Relaxed surfaces of Co2Si (Pnma)

Miller indices refer to the conventional cell with roughly a = 4.9 Å, b = 3.7 Å, c = 7.1 Å. A slab's termination, or an adsorbate's site, needn't be the most stable one. Unless it was free, the lattice is the bulk crystal's, which may come from another functional.

A (013) slab (48 Co and 24 Si atoms, net moment 47.9 μB), relaxed in r2SCAN:
72
Lattice="4.853 0 0 0 13.1177 0 0 0 24.1988" pbc="T T F"
Si 1.478 1.676 7.036
Si 0.948 8.234 7.036
Co 1.253 3.956 7.114
Co 1.173 10.515 7.114
Co 3.951 1.904 7.173
Co 2.336 6.194 7.175
Co 3.329 8.462 7.173
Co 0.09 12.752 7.175
Si 3.736 4.165 7.26
Co 4.728 6.244 7.321
Si 3.543 10.723 7.26
Co 2.552 12.803 7.321
Co 2.29 2.882 9
Co 0.136 9.44 9
Co 0.852 0.771 9.075
Si 0.864 5.147 9.089
Co 1.574 7.33 9.075
Si 1.563 11.705 9.089
Si 3.402 0.89 9.211
Co 3.215 5.255 9.249
Si 3.878 7.449 9.211
Co 4.064 11.814 9.249
Co 4.698 3.106 9.291
Co 2.581 9.665 9.291
Si 0.972 1.998 11.028
Co 1.578 4.173 10.999
Co 0.134 6.327 10.969
Si 1.454 8.557 11.028
Co 0.849 10.732 10.999
Co 2.293 12.886 10.969
Co 3.268 2.114 11.209
Si 3.874 4.3 11.224
Co 4.012 8.673 11.209
Si 3.405 10.859 11.224
Co 2.573 6.53 11.281
Co 4.706 13.089 11.281
Co 0.147 3.169 12.918
Co 2.279 9.727 12.918
Co 1.585 1.026 12.989
Si 1.448 5.398 12.975
Co 0.841 7.584 12.989
Si 0.979 11.957 12.975
Si 3.881 1.142 13.171
Co 2.56 3.371 13.23
Co 4.004 5.526 13.2
Si 3.399 7.701 13.171
Co 4.719 9.93 13.23
Co 3.275 12.084 13.2
Co 0.155 0.033 14.908
Co 0.789 4.443 14.95
Co 2.272 6.592 14.908
Co 1.637 11.002 14.95
Si 1.451 2.25 14.988
Si 0.975 8.809 14.988
Co 4.001 2.369 15.124
Si 3.29 4.552 15.11
Co 3.279 8.928 15.124
Si 3.989 11.111 15.11
Co 2.563 0.258 15.199
Co 4.717 6.817 15.199
Co 2.301 3.454 16.878
Si 1.31 5.534 16.939
Co 0.125 10.013 16.878
Si 1.117 12.093 16.939
Co 0.902 1.236 17.025
Co 4.763 3.505 17.024
Co 1.524 7.795 17.025
Co 2.517 10.064 17.024
Co 3.68 5.743 17.085
Co 3.6 12.301 17.085
Si 3.375 1.464 17.163
Si 3.905 8.023 17.163

A (210) slab (48 Co and 24 Si atoms, net moment 45.7 μB), relaxed in r2SCAN:
72
Lattice="6.9656 0 0 0 8.858 0 0 0 24.8981" pbc="T T F"
Si 2.688 1.154 7.03
Si 0.795 5.583 7.03
Co 1.433 3.328 7.063
Co 2.05 7.757 7.063
Co 0.422 0.862 7.291
Co 3.06 5.291 7.291
Si 6.117 2.744 7.628
Co 3.859 2.97 7.586
Si 4.331 7.173 7.628
Co 6.589 7.399 7.586
Co 4.975 0.587 7.667
Co 5.474 5.016 7.667
Co 1.923 2.01 9.053
Co 1.56 6.439 9.053
Co 0.433 4.085 9.166
Si 2.794 4.13 9.219
Co 3.05 8.514 9.166
Si 0.689 8.559 9.219
Co 6.493 1.618 9.602
Co 3.955 6.047 9.602
Si 4.18 1.574 9.687
Si 6.268 6.003 9.687
Co 5.06 3.743 9.757
Co 5.389 8.172 9.757
Co 1.55 0.69 11.073
Si 0.713 2.863 11.118
Co 1.933 5.119 11.073
Si 2.769 7.292 11.118
Co 3.044 2.789 11.243
Co 0.439 7.218 11.243
Co 3.928 0.325 11.618
Co 6.52 4.754 11.618
Si 6.242 0.243 11.737
Si 4.206 4.672 11.737
Co 5.431 2.424 11.801
Co 5.017 6.853 11.801
Co 1.534 3.776 13.098
Co 1.949 8.205 13.098
Si 2.759 1.527 13.161
Si 0.724 5.956 13.161
Co 0.446 1.445 13.28
Co 3.037 5.874 13.28
Co 3.922 3.411 13.655
Co 6.527 7.84 13.655
Co 5.032 1.08 13.825
Si 6.252 3.336 13.78
Co 5.416 5.509 13.825
Si 4.196 7.765 13.78
Co 1.906 2.456 15.141
Co 1.577 6.885 15.141
Si 0.697 0.196 15.211
Si 2.785 4.625 15.211
Co 3.01 0.153 15.296
Co 0.472 4.582 15.296
Si 4.171 2.069 15.679
Co 6.533 2.114 15.732
Co 3.916 6.543 15.732
Si 6.277 6.498 15.679
Co 5.043 4.189 15.845
Co 5.406 8.618 15.845
Co 1.492 1.183 17.231
Co 1.991 5.612 17.231
Co 3.107 3.23 17.312
Si 0.848 3.456 17.271
Co 0.376 7.659 17.312
Si 2.634 7.885 17.271
Co 3.905 0.909 17.607
Co 6.543 5.338 17.607
Co 5.533 2.871 17.835
Co 4.915 7.3 17.835
Si 6.17 0.616 17.868
Si 4.278 5.045 17.868

A (001) slab (16 Co and 8 Si atoms, net moment 14 μB), relaxed in r2SCAN:
24
Lattice="3.7052 0 0 0 4.853 0 0 0 27.0696" pbc="T T F"
Co 0.926 1.058 7.136
Si 0.926 3.552 7.334
Co 2.779 2.246 8.111
Co 2.779 4.647 8.405
Si 0.926 0.888 9.388
Co 0.926 3.244 9.625
Co 2.779 1.575 10.468
Si 2.779 3.882 10.756
Co 0.926 0.159 11.61
Co 0.926 2.585 12.002
Si 2.779 1.445 12.808
Co 2.779 4.007 13.082
Co 0.926 0.845 13.988
Si 0.926 3.408 14.262
Co 2.779 2.268 15.068
Co 2.779 4.694 15.46
Si 0.926 0.971 16.314
Co 0.926 3.278 16.601
Co 2.779 1.609 17.445
Si 2.779 3.965 17.681
Co 0.926 0.206 18.665
Co 0.926 2.607 18.958
Si 2.779 1.301 19.735
Co 2.779 3.795 19.934

A (100) slab (24 Co and 12 Si atoms, net moment 21.6 μB), relaxed in r2SCAN:
36
Lattice="3.7052 0 0 0 6.9656 0 0 0 28.2365" pbc="T T F"
Co 0.926 5.403 7.234
Si 0.926 0.709 7.774
Co 0.926 2.977 7.91
Si 2.779 4.262 8.207
Co 2.779 6.547 8.446
Co 2.779 1.899 8.949
Co 0.926 5.001 9.505
Co 0.926 0.448 10.093
Si 0.926 2.726 10.288
Si 2.779 6.23 10.72
Co 2.779 3.905 10.842
Co 2.779 1.528 11.485
Co 0.926 5.433 11.88
Co 0.926 3.041 12.545
Si 0.926 0.731 12.667
Si 2.779 4.222 13.128
Co 2.779 6.533 13.282
Co 2.779 1.948 13.927
Co 0.926 5.018 14.309
Co 0.926 0.433 14.955
Si 0.926 2.743 15.108
Si 2.779 6.235 15.569
Co 2.779 3.924 15.692
Co 2.779 1.533 16.357
Co 0.926 5.437 16.752
Co 0.926 3.061 17.395
Si 0.926 0.735 17.516
Si 2.779 4.239 17.949
Co 2.779 6.518 18.144
Co 2.779 1.965 18.731
Co 0.926 5.067 19.287
Co 0.926 0.418 19.79
Si 0.926 2.704 20.03
Co 2.779 3.989 20.327
Si 2.779 6.256 20.462
Co 2.779 1.562 21.003
